Relaxed surfaces of CuNi3Zn4 (I4/mmm)

Miller indices refer to the conventional cell with roughly a = 5.5 Å, c = 6.3 Å. A slab's termination, or an adsorbate's site, needn't be the most stable one. Unless it was free, the lattice is the bulk crystal's, which may come from another functional.

A (213) slab (7 Cu, 21 Ni and 28 Zn atoms), relaxed in r2SCAN with the first 24 atoms held:
56
Lattice="5.0304 0 0 -2.2485 11.4979 0 0 0 26.3457" pbc="T T F"
Zn 0.8 1.632 11.139
Ni 3.315 1.632 11.139
Ni -0.324 7.381 11.139
Zn 2.191 7.381 11.139
Ni -0.324 3.73 11.952
Zn 2.191 3.73 11.952
Zn -1.448 9.479 11.952
Cu 1.067 9.479 11.952
Zn 2.191 0.078 12.766
Ni 4.706 0.078 12.766
Ni 1.067 5.827 12.766
Zn 3.582 5.827 12.766
Cu 1.067 2.176 13.58
Zn 3.582 2.176 13.58
Zn -0.057 7.925 13.58
Ni 2.458 7.925 13.58
Zn -0.057 4.274 14.393
Ni 2.458 4.274 14.393
Ni -1.182 10.023 14.393
Zn 1.333 10.023 14.393
Zn -0.057 0.622 15.207
Ni 2.458 0.622 15.207
Cu -1.182 6.371 15.207
Zn 1.333 6.371 15.207
Zn 1.564 2.777 7.15
Ni 4.085 2.777 7.378
Zn 2.957 4.908 7.766
Ni 0.456 4.772 8.052
Zn -0.628 6.934 8.565
Zn 2.98 1.028 8.672
Cu 0.505 1.1 8.685
Ni 1.878 6.845 8.829
Zn 0.747 8.991 9.371
Ni 1.956 3.228 9.534
Zn -0.594 3.192 9.616
Ni -1.734 8.9 9.599
Zn 2.164 11.01 10.221
Cu 3.328 5.311 10.286
Ni -0.359 11.023 10.316
Zn 0.791 5.303 10.374
Zn 1.358 2.72 16.005
Ni 3.859 2.704 16.006
Ni 0.261 8.481 16.024
Zn 2.767 8.492 16.116
Zn 2.733 4.773 16.743
Ni 0.179 4.8 16.813
Zn -0.859 10.528 16.915
Cu 1.629 10.571 16.853
Ni 0.262 1.174 17.512
Ni 1.658 6.836 17.555
Zn 2.771 1.115 17.724
Zn -0.817 7.048 17.721
Cu 1.646 3.218 18.437
Zn 4.181 3.146 18.507
Ni 3.079 5.277 18.961
Zn 0.569 5.346 19.177
